Relaxed structures from a DFT study of SiH3SiH2 adsorbed on Mo(110) precovered with 2.9 (CH3)3CN per nm²

They can include metastable forms and reference structures, such as a clean host or a free molecule. Learned potentials proposed many of the starting structures, and made any amorphous part.

A slab (C20H50Mo100N5Si2), relaxed in rev-vdW-DF2 with the first 50 atoms held:
177
Lattice="13.6343 0 0 -4.5448 12.8545 0 0 0 25" pbc="T T F"
Mo 0 0 6
Mo 2.727 0 6
Mo 5.454 0 6
Mo 8.181 0 6
Mo 10.907 0 6
Mo -0.909 2.571 6
Mo 1.818 2.571 6
Mo 4.545 2.571 6
Mo 7.272 2.571 6
Mo 9.998 2.571 6
Mo -1.818 5.142 6
Mo 0.909 5.142 6
Mo 3.636 5.142 6
Mo 6.363 5.142 6
Mo 9.089 5.142 6
Mo -2.727 7.713 6
Mo 0 7.713 6
Mo 2.727 7.713 6
Mo 5.454 7.713 6
Mo 8.181 7.713 6
Mo -3.636 10.284 6
Mo -0.909 10.284 6
Mo 1.818 10.284 6
Mo 4.545 10.284 6
Mo 7.272 10.284 6
Mo 0.909 1.286 8.226
Mo 3.636 1.286 8.226
Mo 6.363 1.286 8.226
Mo 9.089 1.286 8.226
Mo 11.816 1.286 8.226
Mo 0 3.856 8.226
Mo 2.727 3.856 8.226
Mo 5.454 3.856 8.226
Mo 8.181 3.856 8.226
Mo 10.907 3.856 8.226
Mo -0.909 6.427 8.226
Mo 1.818 6.427 8.226
Mo 4.545 6.427 8.226
Mo 7.272 6.427 8.226
Mo 9.999 6.427 8.226
Mo -1.818 8.998 8.226
Mo 0.909 8.998 8.226
Mo 3.636 8.998 8.226
Mo 6.363 8.998 8.226
Mo 9.089 8.998 8.226
Mo -2.727 11.569 8.226
Mo 0 11.569 8.226
Mo 2.727 11.569 8.226
Mo 5.454 11.569 8.226
Mo 8.181 11.569 8.226
Mo 8.189 0.005 10.446
Mo 4.546 2.582 10.384
Mo 0.875 5.127 10.394
Mo 3.61 5.123 10.446
Mo 9.047 5.13 10.446
Mo 2.734 7.711 10.439
Mo 5.456 7.71 10.433
Mo 10.893 7.717 10.438
Mo -3.623 10.251 10.438
Mo -0.879 10.31 10.428
Mo 7.308 10.297 10.438
Mo 6.376 12.834 10.423
Mo 2.727 0.001 10.47
Mo 1.815 2.565 10.483
Mo 7.25 2.578 10.454
Mo 10.008 2.559 10.464
Mo 12.725 2.555 10.478
Mo 11.792 5.142 10.494
Mo 6.359 5.16 10.499
Mo -0.024 7.707 10.473
Mo 8.182 7.722 10.471
Mo 1.822 10.267 10.469
Mo 4.538 10.311 10.473
Mo -4.53 12.847 10.487
Mo 0.944 12.849 10.476
Mo 9.098 1.292 12.53
Mo 3.686 1.329 12.622
Mo 6.337 1.313 12.569
Mo 11.866 1.302 12.641
Mo 2.738 3.816 12.567
Mo 5.434 3.83 12.648
Mo 10.857 3.876 12.647
Mo 1.7 6.321 12.593
Mo 4.466 6.407 12.625
Mo 9.907 6.355 12.644
Mo -1.014 6.495 12.626
Mo 0.916 9.015 12.644
Mo 3.635 9.005 12.649
Mo 6.43 9.036 12.604
Mo 9.179 8.967 12.622
Mo -1.75 9.097 12.62
Mo 0.056 11.547 12.594
Mo -2.69 11.565 12.642
Mo 5.51 11.612 12.557
Mo 8.235 11.594 12.555
Mo 0.982 1.251 12.716
Mo -0.022 3.814 12.67
Mo 8.209 3.818 12.655
Mo 7.179 6.353 12.793
Mo 2.832 11.644 13.065
H 0.309 5.561 13.714
H 2.334 9.835 13.752
N 10.865 7.785 13.853
N 2.479 0.25 13.954
N 12.189 2.889 13.964
N 6.826 4.632 14.004
Si 2.816 7.396 14.44
H 6.624 9.218 14.39
Si 5.347 7.932 14.471
N 3.146 11.861 14.799
H -0.282 11.377 14.977
H 4.971 0.159 15.219
H 4.463 3.971 15.204
H 9.497 9.62 15.236
H 0.062 1.159 15.293
H 6.341 2.256 15.337
C 2.79 0.087 15.415
H 12.022 0.583 15.44
C 12.26 2.757 15.448
C 10.838 7.888 15.353
H -1.363 9.546 15.369
H 8.032 2.794 15.487
C 6.591 4.419 15.474
H 9.956 5.931 15.472
H 8.677 8.063 15.521
H 3.541 2.111 15.632
H 0.641 3.563 15.607
H -0.639 7.949 15.64
H 5.393 10.641 15.618
H -2.707 11.013 15.573
C -0.359 12.324 15.561
H 10.193 2.163 15.683
H 10.435 3.921 15.735
H 4.777 5.628 15.749
H -1.922 5.954 15.703
H 5.577 12.41 15.749
C 12.734 1.347 15.794
C 7.003 2.993 15.826
C 5.113 4.589 15.85
H -0.613 4.788 15.785
C 9.573 8.653 15.764
C 10.784 6.486 15.934
H 2.659 7.43 15.938
C -1.521 8.573 15.859
C 10.863 2.959 16.044
C -0.359 3.751 16.028
H 7.319 6.419 15.96
H 5.417 7.992 15.975
H -3.795 12.344 15.98
C 2.808 1.449 16.117
H 1.83 1.942 16.08
C -2.762 11.991 16.067
H 3.185 9.561 16.196
C 5.096 11.527 16.196
C 3.568 11.702 16.172
H 8.49 5.105 16.267
C 7.432 5.383 16.311
H 8.286 0.958 16.649
H -0.155 12.052 16.61
H 1.788 10.547 16.692
H 9.568 8.862 16.847
C 2.883 10.455 16.753
H 12.874 1.226 16.881
H 6.948 2.841 16.915
H 4.961 4.27 16.895
H -1.577 8.738 16.948
C 7.74 0.078 17.006
H 6.663 0.282 16.954
H 10.642 6.502 17.027
H 10.898 2.919 17.145
H -0.303 3.651 17.124
H -2.526 11.853 17.134
H 3.093 1.327 17.174
H 5.46 11.413 17.23
H 7.113 5.343 17.365
H 3.172 10.324 17.807
H 3.469 12.76 18.059

A slab (C20H50Mo100N5Si2), relaxed in rev-vdW-DF2 with the first 50 atoms held:
177
Lattice="13.6343 0 0 -4.5448 12.8545 0 0 0 25" pbc="T T F"
Mo 0 0 6
Mo 2.727 0 6
Mo 5.454 0 6
Mo 8.181 0 6
Mo 10.907 0 6
Mo -0.909 2.571 6
Mo 1.818 2.571 6
Mo 4.545 2.571 6
Mo 7.272 2.571 6
Mo 9.998 2.571 6
Mo -1.818 5.142 6
Mo 0.909 5.142 6
Mo 3.636 5.142 6
Mo 6.363 5.142 6
Mo 9.089 5.142 6
Mo -2.727 7.713 6
Mo 0 7.713 6
Mo 2.727 7.713 6
Mo 5.454 7.713 6
Mo 8.181 7.713 6
Mo -3.636 10.284 6
Mo -0.909 10.284 6
Mo 1.818 10.284 6
Mo 4.545 10.284 6
Mo 7.272 10.284 6
Mo 0.909 1.286 8.226
Mo 3.636 1.286 8.226
Mo 6.363 1.286 8.226
Mo 9.089 1.286 8.226
Mo 11.816 1.286 8.226
Mo 0 3.856 8.226
Mo 2.727 3.856 8.226
Mo 5.454 3.856 8.226
Mo 8.181 3.856 8.226
Mo 10.907 3.856 8.226
Mo -0.909 6.427 8.226
Mo 1.818 6.427 8.226
Mo 4.545 6.427 8.226
Mo 7.272 6.427 8.226
Mo 9.999 6.427 8.226
Mo -1.818 8.998 8.226
Mo 0.909 8.998 8.226
Mo 3.636 8.998 8.226
Mo 6.363 8.998 8.226
Mo 9.089 8.998 8.226
Mo -2.727 11.569 8.226
Mo 0 11.569 8.226
Mo 2.727 11.569 8.226
Mo 5.454 11.569 8.226
Mo 8.181 11.569 8.226
Mo 2.731 0.006 10.447
Mo -0.907 2.595 10.444
Mo 4.556 2.551 10.441
Mo 7.28 2.583 10.439
Mo 9.989 2.559 10.447
Mo 0.902 5.132 10.443
Mo 0.014 7.718 10.426
Mo 2.71 7.721 10.426
Mo 8.182 7.713 10.396
Mo -0.919 10.268 10.444
Mo 4.54 10.285 10.379
Mo 0.004 0.005 10.489
Mo 5.442 0.003 10.476
Mo 10.921 0.001 10.469
Mo 1.829 2.564 10.452
Mo -1.809 5.142 10.488
Mo 3.633 5.137 10.474
Mo 6.347 5.145 10.476
Mo 9.092 5.148 10.477
Mo -2.727 7.715 10.47
Mo 5.457 7.712 10.463
Mo -3.638 10.289 10.482
Mo 1.823 10.294 10.461
Mo 7.273 10.277 10.48
Mo 3.631 12.853 10.482
Mo 0.908 1.242 12.588
Mo 3.611 1.313 12.648
Mo 6.365 1.325 12.647
Mo 9.037 1.337 12.633
Mo 11.8 1.294 12.639
Mo 0.041 3.81 12.615
Mo 2.748 3.831 12.577
Mo 8.244 3.804 12.588
Mo -0.935 6.413 12.64
Mo 1.84 6.401 12.618
Mo 9.89 6.462 12.585
Mo -1.8 8.951 12.635
Mo 3.664 9.039 12.578
Mo 6.389 9 12.569
Mo 2.794 11.532 12.618
Mo 5.405 11.546 12.618
Mo -0.009 11.601 12.634
Mo 10.926 3.835 12.693
Mo 5.476 3.901 12.656
Mo 7.278 6.441 12.65
Mo 4.51 6.49 12.664
Mo 0.825 9.049 12.65
Mo 9.075 8.984 12.663
Mo -2.761 11.551 12.658
Mo 8.116 11.594 12.712
N 5.041 0.329 13.93
N -1.293 4.789 13.932
N 5.859 5.552 13.949
N -3.148 9.899 13.945
N 6.639 12.6 13.947
H 1.764 6.519 14.486
Si 2.371 8.097 14.491
H 0.821 8.864 14.484
H 9.564 1.548 15.066
H 4.166 12.819 15.197
H 2.31 11.73 15.345
C 5.208 0.301 15.415
H 7.089 1.411 15.372
H -0.113 2.911 15.448
C -1.247 4.79 15.429
C 5.909 5.57 15.441
C -3.221 9.837 15.436
H 8.793 11.232 15.428
C 6.323 12.681 15.413
H 10.779 3.309 15.529
H 7.257 3.842 15.46
H 6.876 7.517 15.548
H 9.911 7.704 15.466
H 8.508 8.792 15.517
H 5.302 10.758 15.498
H 0.718 10.965 15.52
C 9.54 0.568 15.594
H 5.642 2.412 15.612
H 4.484 3.909 15.574
H 0.884 4.38 15.581
H 8.064 5.418 15.615
H -0.095 6.636 15.568
H -1.865 6.854 15.626
H 5.104 7.598 15.591
H -1.298 8.817 15.619
H 10.246 4.989 15.73
H 3.75 5.509 15.708
H -3.267 12.004 15.677
H -1.405 12.563 15.723
H 3.409 1.459 15.803
H 11.901 1.677 15.816
H -1.211 10.576 15.753
C 1.318 11.833 15.828
H 12.961 0.272 15.926
C 6.106 1.454 15.866
C -0.068 3.919 15.889
C 7.175 4.842 15.915
C -1.036 6.212 15.949
C 5.975 7.021 15.94
C 9.54 8.656 15.878
H 7.028 10.644 15.887
C -3.871 11.12 15.932
C 11.05 4.277 15.976
C 4.633 4.917 15.992
C -1.813 9.701 16.017
C 6.137 11.272 16.003
C 3.836 0.478 16.072
C 11.951 0.631 16.14
H 9.336 0.783 16.656
Si 2.457 8.315 16.846
H 1.473 11.792 16.919
H 6.263 1.42 16.957
H -0.068 3.82 16.987
H 7.181 4.732 17.012
H 6.006 7.049 17.041
H 9.518 8.581 16.977
H 9.594 11.102 17.021
H 11.09 4.159 17.071
H 4.671 4.845 17.09
H -1 6.221 17.051
H -1.855 9.621 17.116
H 5.899 11.343 17.077
H 3.916 0.417 17.169
H 11.786 0.602 17.23
H 3.442 9.377 17.222
H 1.12 8.72 17.387
H 2.86 7.048 17.531

A slab (C20H50Mo100N5Si2), relaxed in rev-vdW-DF2 with the first 50 atoms held:
177
Lattice="13.6343 0 0 -4.5448 12.8545 0 0 0 25" pbc="T T F"
Mo 0 0 6
Mo 2.727 0 6
Mo 5.454 0 6
Mo 8.181 0 6
Mo 10.907 0 6
Mo -0.909 2.571 6
Mo 1.818 2.571 6
Mo 4.545 2.571 6
Mo 7.272 2.571 6
Mo 9.998 2.571 6
Mo -1.818 5.142 6
Mo 0.909 5.142 6
Mo 3.636 5.142 6
Mo 6.363 5.142 6
Mo 9.089 5.142 6
Mo -2.727 7.713 6
Mo 0 7.713 6
Mo 2.727 7.713 6
Mo 5.454 7.713 6
Mo 8.181 7.713 6
Mo -3.636 10.284 6
Mo -0.909 10.284 6
Mo 1.818 10.284 6
Mo 4.545 10.284 6
Mo 7.272 10.284 6
Mo 0.909 1.286 8.226
Mo 3.636 1.286 8.226
Mo 6.363 1.286 8.226
Mo 9.089 1.286 8.226
Mo 11.816 1.286 8.226
Mo 0 3.856 8.226
Mo 2.727 3.856 8.226
Mo 5.454 3.856 8.226
Mo 8.181 3.856 8.226
Mo 10.907 3.856 8.226
Mo -0.909 6.427 8.226
Mo 1.818 6.427 8.226
Mo 4.545 6.427 8.226
Mo 7.272 6.427 8.226
Mo 9.999 6.427 8.226
Mo -1.818 8.998 8.226
Mo 0.909 8.998 8.226
Mo 3.636 8.998 8.226
Mo 6.363 8.998 8.226
Mo 9.089 8.998 8.226
Mo -2.727 11.569 8.226
Mo 0 11.569 8.226
Mo 2.727 11.569 8.226
Mo 5.454 11.569 8.226
Mo 8.181 11.569 8.226
Mo 8.188 0.004 10.448
Mo 4.548 2.574 10.388
Mo 0.891 5.13 10.391
Mo 3.619 5.118 10.449
Mo 2.749 7.707 10.423
Mo 5.465 7.704 10.44
Mo -0.889 10.297 10.431
Mo 7.294 10.306 10.42
Mo 10.007 10.251 10.437
Mo 6.375 12.838 10.425
Mo 1.823 2.568 10.482
Mo 7.252 2.572 10.456
Mo 10.013 2.558 10.459
Mo 12.726 2.56 10.478
Mo 6.366 5.145 10.497
Mo 9.058 5.135 10.464
Mo 11.799 5.142 10.477
Mo -0.011 7.717 10.475
Mo 8.178 7.716 10.476
Mo 10.889 7.716 10.461
Mo 1.822 10.265 10.456
Mo 4.525 10.317 10.471
Mo 0.943 12.841 10.484
Mo -4.533 12.85 10.481
Mo -1.819 12.851 10.47
Mo 9.098 1.275 12.529
Mo 3.688 1.304 12.618
Mo 6.34 1.284 12.581
Mo 2.761 3.825 12.564
Mo 5.462 3.829 12.641
Mo 10.87 3.9 12.65
Mo -0.911 6.419 12.587
Mo 1.752 6.36 12.614
Mo 4.485 6.426 12.649
Mo 0.88 8.999 12.596
Mo 3.618 8.978 12.61
Mo 9.098 9.008 12.623
Mo 6.422 9.052 12.578
Mo 0.058 11.501 12.603
Mo -2.7 11.551 12.624
Mo 5.502 11.607 12.572
Mo 8.222 11.606 12.559
Mo 0.968 1.263 12.704
Mo 11.87 1.31 12.651
Mo -0.003 3.811 12.671
Mo 8.239 3.793 12.651
Mo 9.976 6.405 12.666
Mo -1.803 9.027 12.65
Mo 7.19 6.315 12.84
Mo 2.802 11.581 13.041
H 0.384 5.548 13.724
N 2.414 0.276 13.93
N 10.537 8.02 13.919
N 12.203 2.92 13.965
N 6.872 4.546 14.029
H 6.059 9.397 14.34
H 3.146 9.073 14.418
Si 2.911 7.421 14.496
Si 5.708 7.679 14.48
N 3.081 11.667 14.794
H -0.449 11.302 14.894
H 4.893 0.039 15.187
H 6.213 2.126 15.214
H 4.467 3.993 15.19
C 2.714 0.076 15.383
H 0.024 1.241 15.375
H 7.943 2.522 15.407
C 10.604 8.027 15.413
H -2.968 11.099 15.435
H 11.972 0.714 15.542
C 12.273 2.873 15.455
C 6.625 4.254 15.484
H 9.763 6.048 15.466
H -1.604 9.691 15.461
H 9.214 9.729 15.494
C -0.473 12.236 15.505
H 5.612 12.174 15.533
H 3.59 2.044 15.646
H 0.665 3.68 15.559
H -2.097 6.095 15.584
H -0.863 8.084 15.587
H 9.119 0.754 15.713
H 10.176 2.404 15.71
H 10.524 4.139 15.663
H -0.597 4.91 15.729
H 8.457 8.144 15.728
C 6.929 2.778 15.751
C 12.703 1.471 15.868
C 5.162 4.51 15.877
H 4.906 5.577 15.858
C 10.612 6.59 15.905
C -1.732 8.691 15.891
C 10.889 3.173 16.03
C -0.331 3.878 15.988
H 2.811 7.391 15.999
H 5.625 7.81 15.977
C 9.354 8.739 15.955
H 4.765 9.912 16.043
C -2.889 12.024 16.02
H -3.883 12.478 16.044
C 2.807 1.423 16.108
H 1.863 1.979 16.061
H 7.489 6.153 16.112
C 4.819 12.632 16.149
C 3.576 11.734 16.154
H 8.572 4.745 16.305
C 7.535 5.09 16.384
H -0.283 11.917 16.541
H 6.644 0.392 16.724
H 3.11 9.663 16.67
C 3.973 10.344 16.666
H 6.853 2.566 16.83
H 4.983 4.13 16.896
H 12.838 1.393 16.96
H 10.54 6.534 17.004
H -1.728 8.782 16.99
H 9.424 8.869 17.047
H 10.918 3.196 17.132
H -0.259 3.801 17.085
H -2.601 11.758 17.05
C 2.507 12.303 17.1
H 3.066 1.267 17.168
H 1.686 11.583 17.212
H 5.206 12.782 17.17
H 7.221 4.987 17.435
H 4.351 10.429 17.697
H 2.948 12.478 18.093

A slab (C20H50Mo100N5Si2), relaxed in rev-vdW-DF2 with the first 50 atoms held:
177
Lattice="13.6343 0 0 -4.5448 12.8545 0 0 0 25" pbc="T T F"
Mo 0 0 6
Mo 2.727 0 6
Mo 5.454 0 6
Mo 8.181 0 6
Mo 10.907 0 6
Mo -0.909 2.571 6
Mo 1.818 2.571 6
Mo 4.545 2.571 6
Mo 7.272 2.571 6
Mo 9.998 2.571 6
Mo -1.818 5.142 6
Mo 0.909 5.142 6
Mo 3.636 5.142 6
Mo 6.363 5.142 6
Mo 9.089 5.142 6
Mo -2.727 7.713 6
Mo 0 7.713 6
Mo 2.727 7.713 6
Mo 5.454 7.713 6
Mo 8.181 7.713 6
Mo -3.636 10.284 6
Mo -0.909 10.284 6
Mo 1.818 10.284 6
Mo 4.545 10.284 6
Mo 7.272 10.284 6
Mo 0.909 1.286 8.226
Mo 3.636 1.286 8.226
Mo 6.363 1.286 8.226
Mo 9.089 1.286 8.226
Mo 11.816 1.286 8.226
Mo 0 3.856 8.226
Mo 2.727 3.856 8.226
Mo 5.454 3.856 8.226
Mo 8.181 3.856 8.226
Mo 10.907 3.856 8.226
Mo -0.909 6.427 8.226
Mo 1.818 6.427 8.226
Mo 4.545 6.427 8.226
Mo 7.272 6.427 8.226
Mo 9.999 6.427 8.226
Mo -1.818 8.998 8.226
Mo 0.909 8.998 8.226
Mo 3.636 8.998 8.226
Mo 6.363 8.998 8.226
Mo 9.089 8.998 8.226
Mo -2.727 11.569 8.226
Mo 0 11.569 8.226
Mo 2.727 11.569 8.226
Mo 5.454 11.569 8.226
Mo 8.181 11.569 8.226
Mo 8.159 0.02 10.449
Mo 7.272 2.598 10.435
Mo 9.988 2.582 10.441
Mo 0.921 5.106 10.443
Mo 9.067 5.154 10.446
Mo 2.735 7.713 10.435
Mo 8.193 7.724 10.441
Mo -0.905 10.264 10.404
Mo 4.567 10.299 10.431
Mo -4.527 12.841 10.412
Mo 5.438 0.006 10.467
Mo 10.92 0.005 10.459
Mo -0.9 2.556 10.459
Mo 1.831 2.562 10.495
Mo 4.534 2.55 10.46
Mo 3.651 5.137 10.471
Mo 6.349 5.149 10.468
Mo 11.804 5.151 10.452
Mo -2.722 7.708 10.481
Mo 0.013 7.698 10.471
Mo 5.466 7.693 10.461
Mo -3.622 10.294 10.469
Mo 1.832 10.291 10.458
Mo 7.268 10.279 10.478
Mo -1.82 12.84 10.475
Mo 0.907 1.23 12.649
Mo 9.061 1.307 12.583
Mo 11.803 1.278 12.558
Mo 5.435 3.847 12.645
Mo 8.241 3.823 12.594
Mo -0.057 3.857 12.609
Mo 10.9 3.852 12.556
Mo -0.869 6.387 12.623
Mo 1.853 6.372 12.611
Mo 7.302 6.47 12.636
Mo 3.676 8.998 12.584
Mo 9.091 8.989 12.571
Mo -0.041 11.51 12.635
Mo 2.762 11.544 12.605
Mo -2.736 11.55 12.594
Mo 5.389 11.622 12.604
Mo 3.709 1.237 12.68
Mo 6.393 1.312 12.654
Mo 2.707 3.747 12.711
Mo 4.551 6.444 12.677
Mo 9.998 6.432 12.676
Mo -1.799 8.983 12.675
Mo 0.867 9.055 12.665
Mo 6.394 9.053 12.684
Mo 8.189 11.589 12.651
N 5.182 0.164 13.931
N 5.998 5.433 13.915
N 1.173 2.868 13.964
N -2.191 7.349 13.952
N 6.709 10.781 13.952
H 1.612 6.51 14.433
Si 2.434 8.006 14.489
H 0.936 8.893 14.503
H 8.305 4.724 15.135
H 2.311 11.249 15.069
H 12.432 2.241 15.267
H 7.148 3.376 15.291
H 7.513 0.044 15.393
H 12.165 0.048 15.416
H 10.384 0.114 15.401
H 0.704 0.583 15.43
C 0.922 2.76 15.44
H -0.891 3.986 15.372
C 6.234 5.352 15.389
H 7.436 7.167 15.397
C -2.236 7.339 15.448
H -0.114 10.79 15.381
C 6.671 10.944 15.441
C 0.788 12.77 15.403
H 9.381 6.549 15.506
H 10.031 9.014 15.531
H 4.7 3.864 15.645
H 10.648 5.295 15.589
H -0.49 6.035 15.585
H -1.89 9.479 15.629
H 4.507 10.88 15.599
H 2.36 1.157 15.711
C -0.565 3.001 15.744
C 7.392 4.385 15.658
H 5.277 9.29 15.675
H 8.813 10.741 15.698
H -1.286 12.105 15.656
C 2.178 12.181 15.663
H 1.545 4.814 15.794
H 5.717 7.415 15.769
H -0.141 7.769 15.788
H 7.918 9.197 15.765
C 6.708 12.431 15.815
C 1.305 1.361 15.932
H 6.009 1.915 15.889
H 4.126 5.533 15.854
C 10.372 6.309 15.921
C 6.569 6.742 15.929
C -2.63 8.728 15.947
C -0.266 11.762 15.882
H 4.244 1.722 15.95
C -0.864 6.976 16.016
C 5.379 10.337 15.989
H 2.818 3.598 16.05
C 4.962 4.847 16.059
C 7.889 10.257 16.055
C 5.2 1.229 16.172
C 1.751 3.806 16.181
H 7.627 4.319 16.733
H 2.302 11.897 16.721
H -0.737 2.968 16.833
Si 2.54 8.025 16.858
H 6.706 12.548 16.912
H 1.15 1.275 17.02
H 10.294 6.311 17.021
H 6.796 6.705 17.007
H -2.697 8.747 17.048
H -0.178 11.603 16.969
H -0.924 6.858 17.11
H 5.366 10.384 17.089
H 5.09 4.756 17.15
H 7.865 10.318 17.155
H 5.257 1.05 17.257
H 1.525 3.789 17.26
H 3.948 7.988 17.354
H 1.905 9.28 17.374
H 1.829 6.859 17.469
